Relaxed structures from a DFT study of B on C's site in SiC (P63mc)

They can include metastable forms and reference structures, such as a clean host or a free molecule. Learned potentials proposed many of the starting structures, and made any amorphous part.

A periodic cell (BC199Si200, charge -1), relaxed in HSE06:
400
Lattice="15.3638 0 0 -7.6819 13.3055 0 0 0 20.1123" pbc="T T T"
Si -0.001 0.001 0
Si 3.073 0.001 0
Si 6.151 0.003 0.004
Si 12.285 0.003 0.004
Si 1.536 2.661 -0.001
Si 4.611 2.66 0
Si 7.682 2.655 0.004
Si 10.754 2.655 0.004
Si 13.825 2.66 0
Si -3.072 5.322 0
Si 0 5.322 -0.001
Si 3.072 5.322 -0.001
Si 6.144 5.322 0
Si 9.218 5.319 0.001
Si -4.609 7.983 0
Si -1.536 7.983 0
Si 1.536 7.986 0
Si 4.608 7.983 0
Si 7.681 7.983 0
Si -6.146 10.645 0
Si -3.07 10.646 0.001
Si 0.005 10.648 0.004
Si 3.067 10.648 0.004
Si 6.142 10.646 0.001
C 0.009 0 1.886
C 3.064 0 1.886
B 9.218 0 1.891
C -1.535 2.662 1.886
C 1.536 2.662 1.885
C 4.607 2.662 1.886
C 7.667 2.69 1.888
C 10.769 2.69 1.888
C -3.069 5.33 1.886
C 0 5.322 1.885
C 3.072 5.322 1.885
C 6.141 5.33 1.886
C 9.218 5.327 1.887
C -4.61 7.984 1.886
C -1.542 7.976 1.886
C 1.536 7.982 1.886
C 4.614 7.976 1.886
C 7.682 7.984 1.886
C -6.146 10.644 1.886
C -3.077 10.642 1.887
C -0.018 10.618 1.888
C 3.09 10.618 1.888
C 6.149 10.642 1.887
C -1.569 13.304 1.888
C 4.641 13.304 1.888
Si -0.001 1.774 2.512
Si 3.073 1.774 2.512
Si 6.151 1.771 2.512
Si 9.218 1.797 2.521
Si 12.285 1.771 2.512
Si -1.537 4.435 2.512
Si 1.536 4.435 2.512
Si 4.609 4.435 2.512
Si 7.675 4.442 2.512
Si 10.761 4.442 2.512
Si -3.072 7.096 2.514
Si -0.001 7.097 2.512
Si 3.073 7.097 2.512
Si 6.144 7.096 2.514
Si 9.218 7.097 2.513
Si -1.539 9.749 2.512
Si 4.611 9.749 2.512
Si -4.61 9.757 2.513
Si 1.536 9.764 2.512
Si 7.682 9.757 2.513
Si -6.146 12.419 2.514
Si -3.082 12.421 2.512
Si -0.02 12.407 2.521
Si 3.092 12.407 2.521
Si 6.154 12.421 2.512
C 0 1.774 4.406
C 3.072 1.774 4.406
C 6.147 1.773 4.409
C 9.218 1.796 4.43
C 12.289 1.773 4.409
C -1.537 4.435 4.406
C 1.536 4.435 4.406
C 4.609 4.435 4.406
C 7.68 4.44 4.408
C 10.756 4.44 4.408
C -3.073 7.097 4.407
C 0 7.096 4.406
C 3.072 7.096 4.406
C 6.145 7.097 4.407
C 9.218 7.098 4.407
C -4.61 9.757 4.407
C -1.54 9.753 4.408
C 1.536 9.76 4.409
C 4.612 9.753 4.408
C 7.683 9.757 4.407
C -6.146 12.418 4.407
C -3.078 12.418 4.408
C -0.019 12.408 4.43
C 3.091 12.408 4.43
C 6.15 12.418 4.408
Si 0 0 5.027
Si 3.072 0 5.027
Si 9.218 0 5.003
Si 1.536 2.661 5.025
Si 4.612 2.659 5.025
Si 7.684 2.664 5.031
Si 10.752 2.664 5.031
Si 13.824 2.659 5.025
Si -3.074 5.323 5.027
Si -0.001 5.323 5.025
Si 3.073 5.323 5.025
Si 6.146 5.323 5.027
Si 9.218 5.322 5.025
Si -4.61 7.984 5.026
Si -1.537 7.984 5.027
Si 1.536 7.987 5.025
Si 4.609 7.984 5.027
Si 7.682 7.984 5.026
Si -6.146 10.645 5.026
Si -3.073 10.645 5.025
Si -0.004 10.645 5.031
Si 3.076 10.645 5.031
Si 6.145 10.645 5.025
Si -1.538 13.302 5.031
Si 4.61 13.302 5.031
C 0 0.001 6.915
C 3.072 0.001 6.915
C 6.141 0.002 6.92
C 9.218 0 6.909
C 12.295 0.002 6.92
C -1.536 2.662 6.914
C 1.536 2.662 6.914
C 4.608 2.662 6.914
C 7.678 2.664 6.92
C 10.758 2.664 6.92
C -3.072 5.323 6.915
C 0 5.322 6.914
C 3.072 5.322 6.914
C 6.144 5.323 6.915
C 9.218 5.323 6.914
C -4.609 7.983 6.914
C -1.536 7.982 6.915
C 1.536 7.982 6.914
C 4.609 7.982 6.915
C 7.682 7.983 6.914
C -6.146 10.645 6.914
C -3.073 10.644 6.914
C -0.001 10.64 6.92
C 3.073 10.64 6.92
C 6.146 10.644 6.914
Si 1.536 0.887 7.542
Si 4.608 0.888 7.544
Si 7.683 0.886 7.538
Si 10.753 0.886 7.538
Si 13.827 0.888 7.544
Si 0 3.548 7.541
Si 3.073 3.548 7.541
Si 6.144 3.548 7.544
Si 9.218 3.547 7.542
Si 12.292 3.548 7.544
Si -1.537 6.209 7.542
Si 1.536 6.21 7.541
Si 4.609 6.209 7.542
Si 7.681 6.209 7.541
Si 10.754 6.209 7.541
Si -3.073 8.871 7.541
Si 0 8.87 7.544
Si 3.072 8.87 7.544
Si 6.145 8.871 7.541
Si 9.218 8.871 7.541
Si -4.609 11.532 7.541
Si -1.536 11.532 7.542
Si 1.536 11.534 7.538
Si 4.608 11.532 7.542
Si 7.681 11.532 7.541
C 1.536 0.888 9.435
C 4.607 0.888 9.436
C 7.681 0.887 9.434
C 10.754 0.887 9.434
C 13.829 0.888 9.436
C 0 3.549 9.434
C 3.072 3.549 9.434
C 6.144 3.549 9.436
C 9.218 3.549 9.435
C 12.292 3.549 9.436
C -1.536 6.209 9.435
C 1.536 6.209 9.434
C 4.608 6.209 9.435
C 7.681 6.21 9.434
C 10.755 6.21 9.434
C -3.073 8.87 9.434
C 0 8.869 9.436
C 3.072 8.869 9.436
C 6.145 8.87 9.434
C 9.218 8.871 9.434
C -4.61 11.532 9.434
C -1.537 11.531 9.435
C 1.536 11.532 9.434
C 4.609 11.531 9.435
C 7.682 11.532 9.434
Si 0 0.001 10.055
Si 3.072 0.001 10.055
Si 6.145 0.001 10.054
Si 9.218 0 10.053
Si 12.291 0.001 10.054
Si -1.536 2.662 10.056
Si 1.536 2.662 10.055
Si 4.608 2.662 10.056
Si 7.681 2.661 10.054
Si 10.755 2.661 10.054
Si -3.073 5.322 10.055
Si 0 5.322 10.055
Si 3.072 5.322 10.055
Si 6.145 5.322 10.055
Si 9.218 5.322 10.054
Si -4.609 7.983 10.055
Si -1.536 7.983 10.055
Si 1.536 7.983 10.056
Si 4.609 7.983 10.055
Si 7.681 7.983 10.054
Si -6.146 10.645 10.055
Si -3.073 10.645 10.054
Si 0 10.645 10.054
Si 3.072 10.645 10.054
Si 6.145 10.645 10.054
C 0 0 11.941
C 3.072 0 11.941
C 6.145 0 11.94
C 9.218 0 11.939
C 12.291 0 11.94
C -1.536 2.662 11.942
C 1.536 2.661 11.941
C 4.608 2.662 11.942
C 7.681 2.662 11.94
C 10.755 2.662 11.94
C -3.073 5.323 11.941
C 0 5.322 11.941
C 3.072 5.322 11.941
C 6.145 5.323 11.941
C 9.218 5.323 11.94
C -4.61 7.984 11.941
C -1.537 7.983 11.941
C 1.536 7.983 11.942
C 4.609 7.983 11.941
C 7.682 7.984 11.941
C -6.146 10.644 11.941
C -3.074 10.644 11.94
C -0.001 10.644 11.94
C 3.073 10.644 11.94
C 6.146 10.644 11.94
Si 0 1.774 12.571
Si 3.072 1.774 12.571
Si 6.145 1.774 12.569
Si 9.218 1.774 12.568
Si 12.291 1.774 12.569
Si -1.537 4.436 12.571
Si 1.536 4.435 12.571
Si 4.609 4.436 12.571
Si 7.682 4.436 12.569
Si 10.754 4.436 12.569
Si -3.073 7.097 12.57
Si 0 7.096 12.571
Si 3.073 7.096 12.571
Si 6.145 7.097 12.57
Si 9.218 7.097 12.57
Si -4.61 9.758 12.57
Si -1.537 9.757 12.569
Si 1.536 9.758 12.569
Si 4.609 9.757 12.569
Si 7.682 9.758 12.57
Si -6.146 12.418 12.57
Si -3.073 12.418 12.569
Si 0 12.419 12.568
Si 3.072 12.419 12.568
Si 6.146 12.418 12.569
C 0 1.774 14.462
C 3.072 1.774 14.462
C 6.145 1.774 14.459
C 9.218 1.775 14.458
C 12.291 1.774 14.459
C -1.537 4.436 14.462
C 1.536 4.435 14.462
C 4.609 4.436 14.462
C 7.682 4.437 14.459
C 10.754 4.437 14.459
C -3.073 7.097 14.461
C -0.001 7.096 14.462
C 3.073 7.096 14.462
C 6.146 7.097 14.461
C 9.218 7.097 14.462
C -4.61 9.757 14.462
C -1.538 9.757 14.459
C 1.536 9.757 14.459
C 4.61 9.757 14.459
C 7.682 9.757 14.462
C -6.146 12.418 14.461
C -3.075 12.418 14.459
C -0.001 12.418 14.458
C 3.073 12.418 14.458
C 6.147 12.418 14.459
Si -0.001 0 15.084
Si 3.073 0 15.084
Si 6.144 -0.001 15.081
Si 9.218 0 15.082
Si 12.292 -0.001 15.081
Si -1.537 2.661 15.084
Si 1.536 2.661 15.084
Si 4.61 2.661 15.084
Si 7.682 2.663 15.081
Si 10.754 2.663 15.081
Si -3.074 5.323 15.084
Si -0.001 5.323 15.084
Si 3.073 5.323 15.084
Si 6.146 5.323 15.084
Si 9.218 5.322 15.084
Si -4.61 7.984 15.084
Si -1.537 7.984 15.084
Si 1.536 7.984 15.084
Si 4.609 7.984 15.084
Si 7.682 7.984 15.084
Si -6.146 10.644 15.084
Si -3.073 10.645 15.084
Si -0.002 10.644 15.081
Si 3.074 10.644 15.081
Si 6.145 10.645 15.084
C 0 0 16.968
C 3.072 0 16.968
C 9.218 0 16.962
C -1.537 2.661 16.968
C 1.536 2.661 16.969
C 4.609 2.661 16.968
C 7.681 2.665 16.96
C 10.754 2.665 16.96
C -3.073 5.323 16.968
C 0 5.322 16.969
C 3.072 5.322 16.969
C 6.145 5.323 16.968
C 9.218 5.323 16.969
C -4.61 7.984 16.969
C -1.537 7.983 16.968
C 1.536 7.984 16.968
C 4.609 7.983 16.968
C 7.682 7.984 16.969
C -6.146 10.644 16.969
C -3.073 10.644 16.969
C -0.004 10.643 16.96
C 3.076 10.643 16.96
C 6.145 10.644 16.969
C -1.54 13.304 16.96
C 4.612 13.304 16.96
Si 1.536 0.887 17.599
Si 4.61 0.886 17.599
Si 7.677 0.89 17.591
Si 10.759 0.89 17.591
Si 13.826 0.886 17.599
Si -0.001 3.548 17.599
Si 3.073 3.548 17.599
Si 6.147 3.548 17.599
Si 9.218 3.546 17.599
Si 12.289 3.548 17.599
Si -1.537 6.21 17.599
Si 1.536 6.21 17.599
Si 4.609 6.21 17.599
Si 7.682 6.209 17.6
Si 10.754 6.209 17.6
Si -3.073 8.871 17.6
Si -0.001 8.872 17.599
Si 3.073 8.872 17.599
Si 6.145 8.871 17.6
Si 9.218 8.871 17.6
Si -4.609 11.532 17.6
Si -1.535 11.533 17.599
Si 1.536 11.526 17.591
Si 4.607 11.533 17.599
Si 7.681 11.532 17.6
C 1.536 0.887 19.489
C 4.607 0.887 19.488
C 7.669 0.895 19.462
C 10.767 0.895 19.462
C 13.829 0.887 19.488
C 0 3.548 19.49
C 3.072 3.548 19.49
C 9.218 3.548 19.489
C 6.144 3.55 19.488
C 12.292 3.55 19.488
C -1.537 6.209 19.489
C 1.536 6.209 19.49
C 4.609 6.209 19.489
C 7.682 6.21 19.49
C 10.754 6.21 19.49
C -3.073 8.871 19.49
C -0.002 8.869 19.488
C 3.074 8.869 19.488
C 6.145 8.871 19.49
C 9.218 8.871 19.491
C -4.61 11.531 19.49
C -1.536 11.532 19.489
C 1.536 11.517 19.462
C 4.608 11.532 19.489
C 7.682 11.531 19.49
Si 9.218 0 20.095

A periodic cell (BC199Si200, charge +1, net moment 2 μB), relaxed in DD-r2SCAN (15.1% exact exchange):
400
Lattice="15.3472 0 0 -7.6736 13.291 0 0 0 20.0951" pbc="T T T"
B 0 0 1.822
C 3.078 0.007 1.879
C 6.141 0.004 1.881
C 9.205 0.004 1.881
C 12.268 0.007 1.879
C 1.545 2.663 1.879
C 4.605 2.659 1.884
C 7.673 2.659 1.883
C 10.741 2.659 1.884
C 13.801 2.663 1.879
C -0.001 5.317 1.883
C 3.073 5.317 1.881
C 6.139 5.316 1.883
C 9.207 5.316 1.883
C 12.273 5.317 1.881
C -1.535 7.975 1.883
C 1.534 7.975 1.883
C 4.605 7.971 1.881
C 7.673 7.974 1.884
C 10.741 7.971 1.881
C -3.07 10.633 1.883
C -0.001 10.633 1.883
C 3.069 10.633 1.883
C 6.14 10.622 1.879
C 9.206 10.622 1.879
Si 3.078 1.778 2.522
Si 6.141 1.775 2.514
Si 9.205 1.775 2.514
Si 12.269 1.778 2.522
Si -1.537 4.449 2.519
Si 1.536 4.449 2.519
Si 4.607 4.431 2.514
Si 7.673 4.431 2.513
Si 10.739 4.431 2.514
Si -3.066 7.091 2.516
Si -0.001 7.093 2.514
Si 3.065 7.091 2.516
Si 6.14 7.085 2.514
Si 9.206 7.085 2.514
Si -4.59 9.736 2.519
Si -1.532 9.745 2.514
Si 1.531 9.745 2.514
Si 4.589 9.736 2.519
Si 7.673 9.737 2.522
Si -3.053 12.398 2.519
Si -0.001 12.401 2.516
Si 3.052 12.398 2.519
Si 0 1.861 2.573
Si -6.062 12.361 2.573
Si 6.061 12.361 2.573
C 0 1.791 4.431
C 3.069 1.773 4.409
C 6.139 1.773 4.403
C 9.207 1.773 4.403
C 12.277 1.773 4.409
C -1.536 4.433 4.404
C 1.535 4.433 4.404
C 4.604 4.431 4.403
C 7.673 4.431 4.403
C 10.742 4.431 4.403
C -3.07 7.089 4.403
C 0 7.089 4.402
C 3.069 7.089 4.403
C 6.139 7.088 4.403
C 9.208 7.088 4.403
C -4.603 9.745 4.404
C -1.535 9.747 4.402
C 1.534 9.747 4.402
C 4.602 9.745 4.404
C 7.673 9.747 4.409
C -6.123 12.396 4.432
C -3.067 12.405 4.404
C 0 12.405 4.403
C 3.067 12.405 4.404
C 6.122 12.396 4.431
Si 0 0 5.034
Si 3.082 0.006 5.044
Si 6.142 0.003 5.029
Si 9.204 0.003 5.029
Si 12.265 0.006 5.044
Si 1.545 2.667 5.044
Si 4.608 2.661 5.029
Si 7.673 2.66 5.027
Si 10.738 2.661 5.029
Si 13.801 2.667 5.044
Si 0 5.319 5.03
Si 3.073 5.318 5.029
Si 6.14 5.316 5.027
Si 9.206 5.316 5.027
Si 12.273 5.318 5.029
Si -1.535 7.975 5.027
Si 1.534 7.975 5.027
Si 4.604 7.971 5.029
Si 7.673 7.97 5.029
Si 10.742 7.971 5.029
Si -3.068 10.632 5.03
Si 0 10.633 5.027
Si 3.067 10.632 5.03
Si 6.137 10.619 5.044
Si 9.209 10.619 5.044
C 0 0 6.909
C 3.072 0.002 6.917
C 6.139 0.001 6.909
C 9.207 0.001 6.909
C 12.274 0.002 6.917
C 1.537 2.661 6.917
C 4.605 2.659 6.91
C 7.673 2.659 6.909
C 10.741 2.659 6.91
C 13.809 2.661 6.917
C -3.07 5.317 6.909
C -0.001 5.317 6.909
C 3.069 5.317 6.909
C 6.139 5.317 6.909
C 9.208 5.317 6.909
C -4.605 7.974 6.909
C -1.535 7.975 6.908
C 1.534 7.975 6.908
C 4.604 7.974 6.909
C 7.673 7.974 6.91
C -3.07 10.633 6.91
C 0 10.633 6.908
C 3.069 10.633 6.909
C 6.138 10.63 6.917
C 9.208 10.63 6.917
Si 1.536 0.888 7.544
Si 4.608 0.889 7.544
Si 7.673 0.888 7.54
Si 10.738 0.889 7.544
Si 13.81 0.888 7.544
Si 0 3.547 7.543
Si 3.073 3.547 7.544
Si 6.14 3.546 7.54
Si 9.206 3.546 7.54
Si 12.273 3.547 7.544
Si -1.536 6.204 7.539
Si 1.535 6.204 7.539
Si 4.605 6.202 7.54
Si 7.673 6.201 7.54
Si 10.742 6.202 7.54
Si -3.07 8.86 7.539
Si -0.001 8.861 7.539
Si 3.069 8.86 7.539
Si 6.138 8.856 7.544
Si 9.208 8.856 7.544
Si -4.602 11.518 7.543
Si -1.534 11.52 7.539
Si 1.533 11.52 7.539
Si 4.601 11.518 7.543
Si 7.673 11.517 7.544
C 1.534 0.886 9.429
C 4.605 0.887 9.429
C 7.673 0.887 9.427
C 10.741 0.887 9.429
C 13.812 0.886 9.429
C -0.001 3.545 9.428
C 3.07 3.545 9.429
C 6.139 3.545 9.427
C 9.207 3.545 9.427
C 12.276 3.545 9.429
C -1.536 6.203 9.427
C 1.535 6.203 9.427
C 4.604 6.203 9.427
C 7.673 6.202 9.427
C 10.742 6.203 9.427
C -3.07 8.861 9.427
C -0.001 8.861 9.427
C 3.069 8.861 9.427
C 6.138 8.859 9.429
C 9.208 8.859 9.429
C -4.604 11.519 9.429
C -1.535 11.52 9.427
C 1.534 11.52 9.427
C 4.603 11.519 9.428
C 7.673 11.519 9.429
Si -0.001 0 10.05
Si 3.07 0 10.049
Si 6.139 0 10.049
Si 9.207 0 10.049
Si 12.276 0 10.049
Si -1.536 2.66 10.049
Si 1.535 2.66 10.049
Si 7.673 2.659 10.049
Si -3.071 5.318 10.049
Si -0.001 5.318 10.049
Si 3.07 5.318 10.049
Si 6.139 5.317 10.049
Si 9.208 5.317 10.049
Si -4.604 7.974 10.049
Si -1.535 7.975 10.048
Si 1.534 7.975 10.048
Si 4.603 7.974 10.049
Si -6.139 10.632 10.049
Si -3.069 10.633 10.049
Si -0.001 10.633 10.048
Si 3.068 10.633 10.049
Si 6.138 10.632 10.049
Si 4.605 2.66 10.05
Si 10.741 2.66 10.05
Si 7.673 7.973 10.05
C -0.001 0 11.93
C 3.07 0 11.93
C 6.139 0 11.931
C 9.207 0 11.931
C 12.276 0 11.93
C -1.536 2.659 11.93
C 1.535 2.659 11.93
C 4.605 2.659 11.932
C 7.673 2.659 11.932
C 10.742 2.659 11.932
C -3.07 5.317 11.931
C -0.001 5.318 11.93
C 3.069 5.317 11.931
C 6.138 5.317 11.932
C 9.208 5.317 11.932
C -4.604 7.974 11.931
C -1.535 7.975 11.931
C 1.534 7.975 11.931
C 4.603 7.974 11.931
C 7.673 7.974 11.932
C -6.139 10.632 11.93
C -3.069 10.633 11.93
C -0.001 10.633 11.931
C 3.068 10.633 11.93
C 6.138 10.632 11.93
Si -0.001 1.773 12.556
Si 3.07 1.773 12.557
Si 6.139 1.772 12.56
Si 9.207 1.772 12.56
Si 12.276 1.773 12.557
Si -1.535 4.432 12.557
Si 1.534 4.432 12.557
Si 4.604 4.431 12.56
Si 7.673 4.431 12.56
Si 10.742 4.431 12.56
Si -3.07 7.089 12.559
Si -0.001 7.09 12.559
Si 3.069 7.089 12.559
Si 6.138 7.089 12.56
Si 9.208 7.089 12.56
Si -4.603 9.746 12.557
Si -1.535 9.747 12.559
Si 1.534 9.747 12.559
Si 4.602 9.746 12.557
Si 7.673 9.746 12.557
Si -6.139 12.405 12.556
Si -3.068 12.405 12.557
Si -0.001 12.405 12.559
Si 3.067 12.405 12.557
Si 6.138 12.405 12.556
C -0.001 1.774 14.444
C 3.07 1.773 14.446
C 6.139 1.772 14.45
C 9.207 1.772 14.45
C 12.277 1.773 14.446
C -1.535 4.433 14.446
C 1.534 4.433 14.446
C 4.604 4.431 14.45
C 7.673 4.431 14.45
C 10.742 4.431 14.45
C -3.07 7.089 14.449
C -0.001 7.09 14.449
C 3.068 7.089 14.449
C 6.138 7.089 14.45
C 9.208 7.089 14.45
C -4.602 9.746 14.446
C -1.535 9.747 14.449
C 1.533 9.747 14.449
C 4.601 9.746 14.446
C 7.673 9.746 14.446
C -6.138 12.405 14.444
C -3.068 12.404 14.446
C -0.001 12.405 14.449
C 3.066 12.404 14.446
C 6.137 12.405 14.444
Si -0.001 0 15.058
Si 3.072 -0.001 15.06
Si 6.139 0 15.068
Si 9.207 0 15.068
Si 12.274 -0.001 15.06
Si -1.535 2.662 15.06
Si 1.534 2.662 15.06
Si 4.604 2.659 15.067
Si 7.673 2.659 15.069
Si 10.742 2.659 15.067
Si -3.07 5.317 15.068
Si -0.001 5.318 15.067
Si 3.069 5.317 15.068
Si 6.138 5.317 15.069
Si 9.208 5.317 15.069
Si -4.604 7.975 15.068
Si -1.535 7.975 15.069
Si 1.534 7.975 15.069
Si 4.603 7.975 15.068
Si 7.673 7.975 15.067
Si -6.137 10.631 15.06
Si -3.069 10.633 15.067
Si -0.001 10.633 15.069
Si 3.068 10.633 15.067
Si 6.136 10.631 15.06
C -0.001 0 16.942
C -1.536 2.664 16.942
C 1.535 2.664 16.942
C -6.135 10.63 16.942
C 6.134 10.63 16.942
C -4.6 13.289 16.942
C 4.598 13.289 16.942
C 6.139 0 16.954
C 9.207 0 16.954
C 4.604 2.659 16.953
C 7.673 2.659 16.955
C 10.742 2.659 16.953
C -3.07 5.318 16.954
C -0.001 5.318 16.953
C 3.069 5.318 16.954
C 6.138 5.317 16.955
C 9.208 5.317 16.955
C -4.604 7.975 16.954
C -1.535 7.975 16.954
C 1.534 7.975 16.954
C 4.603 7.975 16.954
C 7.673 7.975 16.953
C -3.069 10.633 16.953
C -0.001 10.633 16.954
C 3.068 10.633 16.953
Si 1.543 0.892 17.552
Si 4.605 0.886 17.577
Si 7.673 0.887 17.58
Si 10.741 0.886 17.577
Si 13.803 0.892 17.552
Si -0.001 3.545 17.573
Si 3.069 3.546 17.577
Si 6.138 3.545 17.581
Si 9.208 3.545 17.581
Si 12.277 3.546 17.577
Si -1.535 6.203 17.58
Si 1.534 6.203 17.58
Si 4.604 6.203 17.58
Si 7.673 6.203 17.581
Si 10.742 6.203 17.58
Si -3.07 8.861 17.58
Si -0.001 8.861 17.581
Si 3.068 8.861 17.58
Si 6.138 8.86 17.577
Si 9.208 8.86 17.577
Si -4.604 11.519 17.573
Si -1.535 11.519 17.58
Si 1.534 11.519 17.58
Si 4.603 11.519 17.572
Si 7.673 11.509 17.552
C 1.552 0.897 19.432
C 13.794 0.897 19.432
C 7.673 11.499 19.432
C 4.604 0.886 19.471
C 7.673 0.887 19.472
C 10.742 0.886 19.471
C -0.001 3.544 19.469
C 3.069 3.545 19.471
C 6.138 3.544 19.473
C 9.208 3.544 19.473
C 12.277 3.545 19.471
C -1.535 6.203 19.473
C 1.534 6.203 19.473
C 4.604 6.203 19.472
C 7.673 6.203 19.473
C 10.742 6.203 19.472
C -3.07 8.861 19.473
C -0.001 8.861 19.473
C 3.069 8.861 19.473
C 6.138 8.861 19.471
C 9.208 8.861 19.471
C -4.605 11.52 19.469
C -1.535 11.519 19.473
C 1.534 11.519 19.473
C 4.604 11.52 19.469
Si -0.001 0 19.991
Si 3.066 0 20.079
Si 6.139 0 20.088
Si 9.207 0 20.088
Si 12.279 0 20.078
Si -1.534 2.657 20.078
Si 1.533 2.657 20.079
Si 4.603 2.658 20.091
Si 7.673 2.659 20.092
Si 10.743 2.658 20.091
Si -3.07 5.318 20.088
Si -0.001 5.318 20.089
Si 3.069 5.318 20.088
Si 6.138 5.317 20.092
Si 9.208 5.317 20.092
Si -4.604 7.975 20.088
Si -1.535 7.975 20.091
Si 1.534 7.975 20.091
Si 4.603 7.975 20.088
Si 7.673 7.975 20.091
Si -6.14 10.636 20.079
Si -3.069 10.633 20.089
Si -0.001 10.633 20.091
Si 3.068 10.633 20.089
Si 6.139 10.635 20.078
